Relaxed structures from a DFT study of these cases:
- W on In's site with added H near the interface of amorphous HfO2 on amorphous In3GaZn2O8
- W on In's site near the interface of amorphous HfO2 on amorphous In3GaZn2O8

They can include metastable forms and reference structures, such as a clean host or a free molecule. Learned potentials proposed many of the starting structures, and made any amorphous part.

A periodic cell (Ga10Hf40In29O160WZn20, charge +3), relaxed in r2SCAN:
260
Lattice="11 0 0 0 11 0 0 0 26.6804" pbc="T T T"
In 1.708 9.243 0.246
O 4.356 5.763 0.355
O 5.044 0.072 0.54
Ga 0.839 4.091 0.733
O 3.467 8.293 0.74
In 9.676 1.793 0.921
O 10.5 5.395 0.963
Zn 5.068 1.928 1.089
O 0.397 7.793 1.164
O 7.03 5.327 1.44
Zn 6.917 7.411 1.424
O 7.402 9.677 1.486
O 8.854 7.361 1.718
In 9.596 9.418 1.794
In 1.937 0.956 1.883
O 0.593 2.598 1.91
In 4.877 9.549 1.946
O 0.685 10.249 1.886
O 1.929 5.065 1.99
In 3.622 6.564 2.096
Zn 7.195 0.488 2.178
O 3.578 2.18 2.436
Zn 5.883 4.186 2.423
In 8.88 5.247 2.383
Ga 0.703 6.45 2.436
O 9.203 0.446 2.492
O 6.443 2.353 2.519
O 5.369 7.656 2.761
O 3.124 10.439 2.94
O 9.19 3.234 2.979
Zn 3.05 3.844 3.234
O 2.079 7.349 3.343
O 4.591 5.085 3.493
O 5.789 10.771 3.548
O 10.504 5.89 3.732
In 1.509 9.282 3.655
Zn 4.218 0.878 3.854
In 0.081 3.388 3.946
O 10.251 9.147 3.917
Zn 7.684 2.46 4.01
O 0.644 1.303 4.313
O 7.857 5.661 4.294
In 9.894 0.175 4.509
In 5.708 6.683 4.632
In 9.211 7.423 4.61
O 1.9 4.001 4.76
O 7.984 0.761 5.021
O 7.258 8.136 4.951
In 6.616 10.009 5.325
O 3.484 1.362 5.531
O 3.763 6.988 5.671
O 1.814 9.489 5.745
O 7.104 3.165 5.782
O 10.217 3.551 5.929
Ga 7.816 4.839 5.944
In 1.526 1 6.19
In 2.656 5.281 6.154
O 6.173 5.626 6.403
O 4.72 9.753 6.398
O 9.948 7.859 6.526
Ga 3.289 8.557 6.492
O 10.597 0.089 6.581
Ga 4.227 0.454 6.969
In 7.612 1.453 7.038
Zn 5.424 3.564 6.95
Zn 0.276 9.176 6.96
O 7.473 10.369 7.235
O 8.958 5.236 7.34
O 5.549 1.607 7.446
O 3.766 4.311 7.546
O 0.874 5.245 7.495
W 10.643 3.887 7.657
O 2.652 0.39 7.945
O 0.853 2.505 7.893
Ga 9.144 7.016 7.906
O 9.158 2.406 8.059
Zn 6.191 6.148 8.213
O 2.699 8.108 8.19
In 10.137 0.434 8.608
O 7.545 7.493 8.707
O 6.32 4.132 8.775
O 0.438 9.732 8.861
Zn 1.459 6.785 9.058
In 6.964 9.585 9.064
O 10.432 6.988 9.242
Zn 2.118 1.906 9.384
Zn 5.445 1.288 9.492
O 10.118 4.267 9.482
In 2.6 9.771 9.541
O 4.96 10.374 9.547
O 7.346 1.283 9.622
In 4.292 4.449 9.624
In 7.998 3.391 9.735
O 8.977 10.001 9.761
O 3.991 2.422 9.876
O 5.242 6.434 9.88
O 2.612 5.661 10.206
Ga 10.48 8.792 10.285
O 10.415 1.207 10.485
O 2.286 0.433 10.741
Ga 9.816 5.936 10.742
O 1.286 8.03 10.716
O 1.63 2.955 11.116
O 8.065 5.227 11.056
In 7.005 7.024 11.058
O 6.605 9.044 11.121
In 3.746 7.157 11.21
In 8.492 0.586 11.263
O 9.154 7.651 11.304
O 3.525 9.146 11.538
Ga 5.138 10.098 11.572
O 8.53 2.726 11.712
In 10.633 2.968 11.716
Zn 0.757 0.344 11.864
In 3.563 1.897 11.934
O 4.052 4.083 12.034
In 2.011 4.765 12.085
O 10.836 5.156 12.063
O 10.769 9.677 12.076
O 5.449 0.88 12.151
O 5.412 6.736 12.563
In 1.319 8.335 12.804
Zn 8.045 4.205 12.895
O 8.017 10.671 13.01
O 2.591 6.57 13.119
In 9.109 8.79 13.108
O 10.785 1.426 13.168
Ga 4.966 5.073 13.271
O 2.594 0.967 13.54
O 5.192 9.843 13.635
O 6.387 4.059 13.756
O 10.684 7.441 13.809
O 1.164 3.861 13.872
O 7.715 7.626 14.005
Zn 5.872 8.042 14.015
Hf 6.351 0.407 14.24
O 9.209 4.528 14.38
Hf 10.958 5.549 14.38
Zn 3.375 10.35 14.352
O 2.249 8.736 14.647
Hf 1.183 1.97 14.725
Zn 9.783 0.674 14.759
O 4.302 5.274 14.992
O 5.18 1.912 15.065
O 8.066 0.375 15.4
Hf 3.133 6.983 15.373
O 0.504 10.919 15.376
Zn 8.271 6.71 15.568
O 10.436 2.399 15.669
O 4.893 7.968 15.674
Hf 5.818 3.875 15.764
O 1.475 5.875 15.795
O 2.463 2.392 16.214
O 9.987 5.928 16.221
O 5.826 10.744 16.158
O 7.479 2.767 16.343
O 3.098 10.714 16.284
Hf 9.239 3.839 16.439
O 6.954 5.426 16.365
Hf 1.362 9.712 16.711
Hf 4.337 1.194 16.852
O 7.644 7.941 17.027
O 2.479 7.809 17.246
Hf 5.813 8.929 17.216
Hf 7.793 0.905 17.334
O 4.679 3.386 17.334
O 10.795 8.268 17.367
O 0.132 4.11 17.583
Hf 0.641 6.393 17.647
O 9.491 10.68 17.659
Hf 2.012 3.314 17.917
O 9.234 2.083 18.235
O 8.623 4.644 18.21
O 5.946 1.261 18.31
Hf 7.069 6.013 18.346
Hf 9.044 8.8 18.338
O 5.307 7.38 18.426
O 4.491 9.902 18.523
O 7.227 10.022 18.515
O 1.292 10.659 18.482
O 3.359 1.875 18.667
O 2.185 5.182 18.703
O 0.887 2.132 19.118
Hf 10.481 0.562 19.239
O 5.984 4.805 19.349
Hf 5.241 2.99 19.444
Hf 10.048 3.683 19.437
Hf 3.63 8.152 19.415
O 10.684 5.883 19.494
O 8.335 7.185 19.484
O 1.516 7.727 19.746
O 10.019 9.475 19.996
Hf 5.905 10.704 20.042
Hf 2.504 0.674 20.097
O 6.833 2.418 20.496
Hf 1.536 5.783 20.641
O 4.52 1.039 20.725
O 9.818 1.948 20.701
O 8.723 4.511 20.745
O 3.637 6.559 20.66
O 2.723 9.716 20.758
O 5.079 9.03 20.909
O 0.633 0.188 21.007
O 0.494 3.993 21.028
O 4.302 3.685 21.146
Hf 9.297 6.361 21.14
Hf 0.71 9.073 21.197
O 7.334 10.658 21.39
O 2.302 1.927 21.718
O 0.111 6.982 21.88
Hf 7.489 3.468 21.982
Hf 0.316 2.147 22.073
O 8.025 7.62 22.094
Hf 4.411 5.487 22.224
O 6.427 5.196 22.397
O 2.265 5.632 22.542
Hf 3.906 9.138 22.607
Hf 4.155 2.151 22.651
Hf 8.207 9.529 22.672
O 1.964 8.56 22.841
O 10.222 9.402 22.799
O 4.216 0.036 23.122
O 8.883 5.398 23.105
O 6.198 2.353 23.261
O 8.904 2.614 23.274
O 4.805 7.371 23.285
O 4.045 4.053 23.637
O 0.61 0.67 23.72
O 0.445 3.254 23.812
Hf 7.271 6.588 23.806
Hf 1.356 6.855 23.828
O 7.28 8.646 24.281
O 8.62 10.916 24.28
Hf 9.734 4.206 24.533
O 3.219 1.836 24.562
Hf 7.532 1.715 24.682
Hf 10.52 10.248 24.679
O 6.147 0.192 24.948
O 10.945 5.902 24.944
O 3.747 9.207 24.869
O 5.765 5.804 25.012
O 2.812 6.307 25.07
Hf 1.19 1.907 25.245
Hf 4.14 0.128 25.26
O 0.573 8.49 25.251
O 8.065 3.512 25.498
O 8.402 6.288 25.535
Hf 3.874 4.336 25.604
Hf 4.497 7.392 25.588
Hf 7.301 9.883 26.069
O 10.858 0.575 26.193
O 10.616 3.139 26.209
O 2.193 3.503 26.303
Zn 6.797 4.711 26.304
O 9.3 9.145 26.253
O 5.319 3.187 26.37
Hf 10.042 7.105 26.372
O 2.386 0.301 26.497
O 6.034 8.315 26.581
O 7.931 0.974 26.676

A periodic cell (Ga10Hf40In29O160WZn20, charge +3), relaxed in HSE06:
260
Lattice="11 0 0 0 11 0 0 0 26.6804" pbc="T T T"
In 1.705 9.247 0.245
O 4.348 5.824 0.351
O 5.029 0.097 0.559
Ga 0.827 4.092 0.744
O 3.473 8.334 0.736
In 9.701 1.764 0.894
O 10.497 5.4 0.972
Zn 5.051 1.941 1.121
O 0.414 7.793 1.144
O 7.065 5.351 1.439
Zn 6.916 7.428 1.417
O 7.421 9.703 1.474
O 8.864 7.387 1.661
In 9.592 9.435 1.791
In 1.946 0.951 1.859
O 0.597 2.582 1.909
O 0.68 10.251 1.88
O 1.924 5.085 1.98
In 4.862 9.574 1.953
In 3.622 6.6 2.091
Zn 7.195 0.498 2.19
Zn 5.89 4.203 2.372
In 8.896 5.278 2.403
Ga 0.705 6.469 2.432
O 9.21 0.471 2.49
O 3.556 2.183 2.46
O 6.454 2.367 2.527
O 5.364 7.686 2.759
O 3.104 10.447 2.939
O 9.216 3.284 3.03
Zn 3.051 3.879 3.215
O 2.085 7.382 3.315
O 4.601 5.111 3.453
In 1.495 9.295 3.648
O 5.771 10.777 3.558
O 10.483 5.991 3.723
Zn 4.187 0.878 3.872
O 10.233 9.171 3.912
Zn 7.698 2.479 4.012
In 0.097 3.338 3.959
O 0.63 1.286 4.349
O 7.855 5.691 4.297
In 9.881 0.178 4.515
In 5.701 6.69 4.62
In 9.199 7.456 4.631
O 1.887 4.043 4.733
O 7.242 8.154 4.937
O 7.981 0.759 5.019
In 6.598 10.013 5.326
O 3.457 1.337 5.559
O 3.742 6.975 5.673
O 1.798 9.478 5.735
O 7.111 3.174 5.788
O 10.235 3.538 5.937
Ga 7.805 4.853 5.934
In 1.517 0.951 6.212
In 2.645 5.268 6.162
O 6.168 5.641 6.387
O 4.702 9.747 6.389
O 9.929 7.862 6.539
Ga 3.275 8.549 6.484
O 10.586 0.077 6.596
Ga 4.224 0.441 6.988
In 7.607 1.456 7.025
Zn 5.432 3.563 6.961
Zn 0.266 9.171 6.971
O 7.441 10.383 7.232
O 8.963 5.228 7.318
O 5.548 1.602 7.436
O 3.777 4.331 7.545
O 0.869 5.214 7.493
W 10.643 3.868 7.653
O 0.845 2.495 7.897
Ga 9.149 6.992 7.912
O 2.65 0.366 7.96
O 9.157 2.382 8.043
Zn 6.191 6.14 8.208
O 2.673 8.121 8.181
In 10.125 0.431 8.617
O 7.546 7.486 8.697
O 6.325 4.132 8.78
O 0.418 9.732 8.874
Zn 1.463 6.79 9.083
In 6.974 9.574 9.057
O 10.429 6.973 9.248
Zn 2.122 1.894 9.394
Zn 5.456 1.296 9.489
O 10.09 4.257 9.457
In 2.581 9.759 9.549
O 5.003 10.383 9.532
O 7.355 1.32 9.642
In 4.29 4.447 9.617
In 8.008 3.395 9.729
O 8.963 10.012 9.761
O 3.993 2.429 9.88
O 5.237 6.415 9.881
O 2.624 5.662 10.217
Ga 10.468 8.792 10.29
O 10.408 1.199 10.49
O 2.29 0.418 10.749
Ga 9.809 5.93 10.745
O 1.272 8.039 10.723
In 6.994 7.008 11.035
O 1.626 2.947 11.115
O 8.062 5.23 11.053
O 6.604 9.017 11.106
In 3.763 7.138 11.226
In 8.486 0.603 11.262
O 9.146 7.647 11.292
O 3.553 9.124 11.476
Ga 5.151 10.09 11.548
O 8.553 2.738 11.706
In 10.644 2.953 11.728
Zn 0.746 0.331 11.86
In 3.566 1.889 11.927
O 4.044 4.07 12.043
O 10.84 5.139 12.046
O 5.438 0.867 12.142
In 2.014 4.749 12.077
O 10.759 9.662 12.083
O 5.424 6.715 12.562
In 1.289 8.298 12.801
Zn 8.037 4.19 12.898
O 8.01 10.671 12.99
O 2.593 6.558 13.096
In 9.091 8.785 13.084
O 10.8 1.421 13.174
Ga 4.959 5.06 13.275
O 2.613 0.98 13.539
O 5.191 9.841 13.623
O 6.38 4.05 13.759
O 10.664 7.416 13.786
O 1.165 3.854 13.853
O 7.72 7.67 14.039
Zn 5.867 8.039 14.009
Hf 6.353 0.397 14.233
Zn 3.371 10.346 14.35
O 9.208 4.519 14.379
Hf 10.953 5.529 14.364
O 2.248 8.731 14.605
Hf 1.199 1.962 14.721
Zn 9.799 0.686 14.787
O 4.308 5.277 14.993
O 5.197 1.905 15.071
O 8.067 0.388 15.39
Hf 3.123 6.986 15.358
O 0.523 10.929 15.39
Zn 8.275 6.72 15.579
O 10.456 2.414 15.666
O 4.884 7.966 15.675
Hf 5.827 3.876 15.767
O 1.473 5.862 15.767
O 2.471 2.387 16.218
O 9.996 5.922 16.207
O 5.836 10.743 16.161
O 3.11 10.705 16.287
O 7.486 2.771 16.351
Hf 9.246 3.837 16.442
O 6.962 5.424 16.371
Hf 1.373 9.712 16.726
Hf 4.343 1.2 16.851
O 7.643 7.936 17.05
O 2.434 7.805 17.195
Hf 5.811 8.926 17.215
Hf 7.792 0.906 17.329
O 4.69 3.371 17.329
O 10.786 8.269 17.375
O 0.137 4.116 17.583
Hf 0.638 6.388 17.617
O 9.483 10.687 17.669
Hf 2.016 3.317 17.912
O 9.245 2.091 18.226
O 8.643 4.66 18.206
O 5.95 1.259 18.318
Hf 7.083 6.015 18.349
O 5.315 7.387 18.436
Hf 9.045 8.807 18.351
O 4.503 9.895 18.533
O 7.224 10.024 18.512
O 1.295 10.667 18.487
O 3.367 1.889 18.672
O 2.183 5.188 18.688
O 0.898 2.14 19.118
Hf 10.488 0.574 19.237
O 5.992 4.798 19.326
Hf 10.059 3.692 19.435
Hf 5.249 2.99 19.451
O 10.705 5.903 19.491
O 8.345 7.19 19.492
Hf 3.678 8.16 19.474
O 1.566 7.749 19.771
O 10.034 9.489 19.995
Hf 5.903 10.71 20.035
Hf 2.506 0.693 20.104
O 6.837 2.427 20.505
Hf 1.551 5.798 20.631
O 4.523 1.044 20.727
O 9.834 1.962 20.693
O 8.727 4.519 20.735
O 3.657 6.533 20.664
O 2.733 9.746 20.782
O 5.072 9.027 20.92
O 0.64 0.206 21.003
O 0.498 4.008 21.02
Hf 9.316 6.362 21.136
O 4.333 3.691 21.169
Hf 0.726 9.088 21.197
O 7.328 10.638 21.381
O 2.311 1.943 21.723
O 0.128 6.994 21.874
Hf 7.492 3.489 21.983
Hf 0.324 2.166 22.068
O 8.051 7.62 22.099
Hf 4.41 5.494 22.254
O 6.431 5.215 22.405
O 2.268 5.64 22.539
Hf 3.904 9.163 22.63
Hf 4.166 2.163 22.661
Hf 8.22 9.529 22.663
O 1.97 8.571 22.844
O 10.235 9.411 22.794
O 4.232 0.058 23.137
O 8.89 5.394 23.089
O 6.21 2.364 23.265
O 8.907 2.63 23.268
O 4.8 7.391 23.288
O 0.614 0.69 23.712
O 4.053 4.056 23.661
O 0.438 3.265 23.814
Hf 7.286 6.593 23.801
Hf 1.359 6.864 23.822
O 7.301 8.651 24.273
O 8.633 10.914 24.264
Hf 9.729 4.228 24.541
O 3.224 1.841 24.577
Hf 7.556 1.715 24.664
Hf 10.537 10.255 24.666
O 10.955 5.915 24.947
O 3.755 9.229 24.862
O 6.158 0.208 24.967
O 5.772 5.832 25.015
O 2.826 6.325 25.057
Hf 1.195 1.929 25.233
O 0.588 8.508 25.247
Hf 4.149 0.142 25.273
O 8.054 3.515 25.48
O 8.427 6.266 25.511
Hf 3.858 4.381 25.621
Hf 4.508 7.42 25.586
Hf 7.327 9.895 26.059
O 10.877 0.584 26.175
O 10.609 3.143 26.214
O 9.322 9.16 26.242
O 2.179 3.526 26.3
Zn 6.808 4.728 26.301
Hf 10.043 7.117 26.381
O 2.387 0.298 26.5
O 5.282 3.273 26.47
O 7.964 0.979 26.65
O 6.046 8.344 26.57

A periodic cell (Ga10Hf40In29O160WZn20, charge +2, net moment 1 μB), relaxed in HSE06:
260
Lattice="11 0 0 0 11 0 0 0 26.6804" pbc="T T T"
O 4.348 5.817 0.338
In 1.705 9.247 0.254
O 5.033 0.088 0.551
Ga 0.829 4.09 0.745
O 3.477 8.327 0.719
In 9.695 1.77 0.908
O 10.498 5.399 0.96
Zn 5.067 1.932 1.126
O 0.408 7.793 1.135
O 7.067 5.343 1.433
Zn 6.91 7.422 1.421
O 7.423 9.704 1.474
O 8.86 7.382 1.631
In 9.597 9.427 1.797
In 1.946 0.952 1.87
O 0.598 2.577 1.897
O 0.687 10.247 1.888
O 1.923 5.076 1.984
In 4.86 9.567 1.951
In 3.628 6.584 2.083
Zn 7.205 0.478 2.241
Zn 5.914 4.19 2.389
In 8.9 5.282 2.401
Ga 0.712 6.472 2.425
O 9.219 0.461 2.494
O 3.563 2.183 2.456
O 6.469 2.355 2.533
O 5.359 7.678 2.754
O 3.109 10.441 2.928
O 9.221 3.276 2.997
Zn 3.061 3.873 3.249
O 2.098 7.389 3.279
O 4.613 5.101 3.433
O 5.768 10.768 3.56
O 10.485 6 3.71
In 1.506 9.291 3.669
Zn 4.18 0.87 3.873
O 10.228 9.156 3.901
Zn 7.722 2.479 4.025
In 0.097 3.349 3.957
O 7.865 5.673 4.294
O 0.635 1.304 4.352
In 9.903 0.166 4.529
In 5.667 6.678 4.636
In 9.196 7.447 4.65
O 1.89 4.021 4.748
O 7.229 8.136 4.908
O 7.992 0.747 5.015
In 6.599 9.994 5.327
O 3.443 1.335 5.547
O 3.728 6.916 5.682
O 1.804 9.379 5.731
O 7.132 3.164 5.798
O 10.23 3.607 5.911
Ga 7.809 4.854 5.942
In 1.494 1.106 6.267
In 2.571 5.238 6.254
O 6.169 5.634 6.386
O 4.697 9.713 6.355
O 9.895 7.912 6.544
Ga 3.278 8.496 6.496
O 10.614 0.065 6.574
Ga 4.21 0.404 6.952
In 7.614 1.429 7.039
Zn 5.444 3.539 6.957
Zn 0.286 9.177 6.964
O 7.43 10.362 7.223
O 8.927 5.273 7.336
O 5.544 1.566 7.406
O 3.806 4.293 7.553
O 0.918 5.304 7.559
W 10.565 3.868 7.652
O 2.666 0.324 7.944
O 0.852 2.412 7.925
Ga 9.141 7.021 7.918
O 9.162 2.355 8.05
Zn 6.194 6.13 8.208
O 2.714 8.093 8.21
In 10.215 0.473 8.61
O 7.528 7.496 8.71
O 6.326 4.123 8.784
O 0.438 9.728 8.874
Zn 1.441 6.704 9.008
In 6.995 9.579 9.067
O 10.402 6.999 9.264
Zn 2.122 1.913 9.378
Zn 5.439 1.287 9.452
O 10.059 4.255 9.54
In 2.576 9.75 9.541
O 5.02 10.371 9.546
O 7.337 1.318 9.633
In 4.288 4.441 9.615
In 8.002 3.397 9.741
O 8.987 10.023 9.742
O 3.995 2.423 9.887
O 5.234 6.413 9.881
O 2.627 5.645 10.233
Ga 10.478 8.778 10.277
O 10.404 1.194 10.512
O 2.289 0.421 10.739
Ga 9.8 5.909 10.742
O 1.288 8.012 10.718
In 6.988 7.015 11.032
O 1.631 2.943 11.145
O 8.038 5.233 11.09
O 6.625 9.03 11.131
In 8.482 0.592 11.239
In 3.737 7.149 11.195
O 9.141 7.64 11.305
O 3.555 9.132 11.494
Ga 5.155 10.094 11.542
O 8.533 2.724 11.719
In 10.626 2.971 11.674
Zn 0.746 0.343 11.857
In 3.561 1.884 11.922
O 4.043 4.061 12.061
In 2.015 4.751 12.089
O 10.836 5.149 12.078
O 10.768 9.662 12.076
O 5.438 0.866 12.164
O 5.403 6.727 12.558
In 1.289 8.299 12.793
Zn 8.037 4.194 12.899
O 8.025 10.686 12.993
O 2.587 6.563 13.12
In 9.091 8.788 13.074
O 10.811 1.456 13.168
Ga 4.956 5.07 13.272
O 2.615 0.985 13.547
O 5.193 9.845 13.638
O 6.38 4.068 13.77
O 10.666 7.433 13.805
O 1.187 3.882 13.89
Zn 5.861 8.039 14
O 7.718 7.694 14.057
Hf 6.355 0.403 14.22
Zn 3.369 10.348 14.341
O 9.2 4.539 14.391
Hf 10.954 5.541 14.364
O 2.237 8.741 14.616
Hf 1.197 1.985 14.707
Zn 9.797 0.704 14.752
O 4.308 5.284 14.997
O 5.202 1.912 15.076
O 8.07 0.409 15.384
Hf 3.121 6.989 15.351
O 0.514 10.938 15.389
Zn 8.278 6.723 15.575
O 10.454 2.423 15.666
O 4.882 7.971 15.674
Hf 5.825 3.885 15.766
O 1.472 5.879 15.782
O 2.471 2.384 16.221
O 9.997 5.931 16.219
O 5.849 10.753 16.168
O 3.115 10.708 16.285
O 7.485 2.784 16.361
Hf 9.249 3.846 16.44
O 6.958 5.434 16.375
Hf 1.373 9.723 16.707
Hf 4.344 1.205 16.847
O 7.641 7.939 17.053
O 2.447 7.813 17.212
Hf 5.809 8.931 17.208
Hf 7.789 0.911 17.32
O 4.684 3.379 17.332
O 10.787 8.278 17.376
O 0.138 4.118 17.587
Hf 0.641 6.401 17.622
O 9.478 10.69 17.667
Hf 2.017 3.32 17.909
O 9.245 2.091 18.229
O 8.64 4.662 18.209
O 5.949 1.265 18.318
Hf 7.083 6.02 18.348
Hf 9.043 8.811 18.347
O 5.313 7.391 18.434
O 4.501 9.899 18.529
O 7.223 10.027 18.514
O 1.293 10.673 18.481
O 3.366 1.893 18.672
O 2.184 5.189 18.694
O 0.899 2.142 19.119
Hf 10.488 0.577 19.231
O 5.989 4.805 19.326
Hf 5.247 2.994 19.447
Hf 10.057 3.692 19.432
Hf 3.663 8.161 19.45
O 10.701 5.901 19.495
O 8.347 7.193 19.493
O 1.551 7.746 19.765
O 10.03 9.494 19.995
Hf 5.901 10.71 20.031
Hf 2.503 0.694 20.097
O 6.834 2.435 20.506
Hf 1.547 5.798 20.63
O 4.521 1.046 20.724
O 9.833 1.961 20.693
O 8.726 4.518 20.733
O 3.65 6.545 20.66
O 2.729 9.743 20.77
O 5.07 9.03 20.912
O 0.639 0.206 21
O 0.496 4.008 21.022
Hf 9.315 6.361 21.134
O 4.324 3.694 21.162
Hf 0.722 9.09 21.193
O 7.323 10.64 21.383
O 2.309 1.942 21.72
O 0.124 6.995 21.876
Hf 7.492 3.492 21.985
Hf 0.323 2.165 22.068
O 8.052 7.621 22.097
Hf 4.407 5.497 22.245
O 6.427 5.217 22.399
O 2.267 5.643 22.536
Hf 3.906 9.162 22.618
Hf 4.165 2.163 22.656
Hf 8.22 9.531 22.663
O 1.971 8.573 22.837
O 10.235 9.412 22.794
O 4.228 0.058 23.13
O 8.884 5.389 23.084
O 6.208 2.366 23.262
O 8.907 2.629 23.267
O 4.803 7.391 23.279
O 0.612 0.691 23.713
O 4.052 4.058 23.653
O 0.436 3.265 23.812
Hf 7.283 6.595 23.798
Hf 1.358 6.869 23.821
O 7.3 8.653 24.27
O 8.633 10.917 24.257
Hf 9.727 4.229 24.542
O 3.223 1.842 24.572
Hf 7.555 1.715 24.663
Hf 10.535 10.256 24.669
O 10.952 5.918 24.938
O 3.762 9.229 24.851
O 6.157 0.208 24.96
O 5.771 5.83 25.009
O 2.826 6.327 25.05
Hf 1.19 1.927 25.236
O 0.592 8.512 25.244
Hf 4.148 0.141 25.27
O 8.049 3.518 25.473
O 8.425 6.262 25.5
Hf 3.86 4.374 25.615
Hf 4.508 7.421 25.582
Hf 7.325 9.901 26.065
O 10.875 0.584 26.177
O 10.604 3.14 26.21
O 9.319 9.163 26.235
O 2.175 3.531 26.29
Zn 6.801 4.724 26.3
Hf 10.037 7.118 26.378
O 2.388 0.299 26.499
O 5.28 3.257 26.458
O 7.97 0.981 26.639
O 6.05 8.339 26.567
